Relaxed point defects in InBiSe3 (R3m)

Each is one defect in a periodic cell, named by the atoms that it adds and removes. Nearby atoms may have rearranged, and its site needn't be the most stable one. Unless it was free, the lattice is the bulk crystal's, which may come from another functional.

One Se vacancy (Bi12In12Se35), relaxed in HSE06+D3(BJ):
59
Lattice="12.0067 0 0 26.0144 8.0874 9.2245 -18.01 -5.7767 9.2245" pbc="T T T"
Se -3.985 -2.306 3.945
Se 0.056 -2.276 3.936
Se 5.959 1.105 3.939
Se 13.994 1.124 3.949
Se 9.984 1.184 3.923
Bi -5.996 -3.452 5.524
Bi -9.793 -3.259 5.452
Bi 3.914 -0.255 5.462
Bi 7.965 0.008 5.484
Bi 11.973 0.02 5.486
Bi 14.016 3.44 5.504
Bi 17.995 3.417 5.489
Bi 22.005 3.481 5.498
Se -4.163 -4.527 7.33
Se 2.008 -1.163 7.447
Se 30.021 5.79 7.432
Se -12.033 -4.625 7.495
Se -8.035 -4.606 7.464
Se -2.016 -1.169 7.492
Se 5.967 -1.134 7.463
Se 7.998 2.313 7.488
Se 12.025 2.317 7.487
Se 16.013 2.305 7.479
Se 22.01 5.798 7.49
Se 26.015 5.795 7.466
In 16.024 4.601 9.141
In -0.067 -2.354 9.232
In -4.029 -2.299 9.197
In 3.989 -2.321 9.197
In 10.003 1.139 9.208
In 5.987 1.195 9.242
In 14.009 1.21 9.242
In 20.031 4.599 9.199
In 24.024 4.622 9.207
In 30.143 8.031 9.202
In 26.016 8.067 9.201
In 34.011 8.06 9.232
Se 28.068 6.94 10.438
Se -10.027 -3.473 10.491
Se -6.016 -3.48 10.488
Se -2.069 -3.519 10.494
Se 3.986 -0.013 10.499
Se 7.988 -0.003 10.511
Se 12.018 -0.025 10.49
Se 22.03 3.444 10.505
Se 14.023 3.503 10.529
Se 18.015 3.514 10.531
Se 24.024 6.927 10.521
Se 32.044 6.866 10.578
Se -1.997 -1.17 13.136
Se 8.004 2.329 13.148
Se 12.025 2.331 13.13
Se 6.009 -1.162 13.162
Se 2.004 -1.145 13.168
Se 16.051 2.386 13.157
Bi 10.022 1.142 14.688
Bi 5.995 1.181 14.699
Bi 14.047 1.205 14.691
Bi 24.07 4.632 14.704
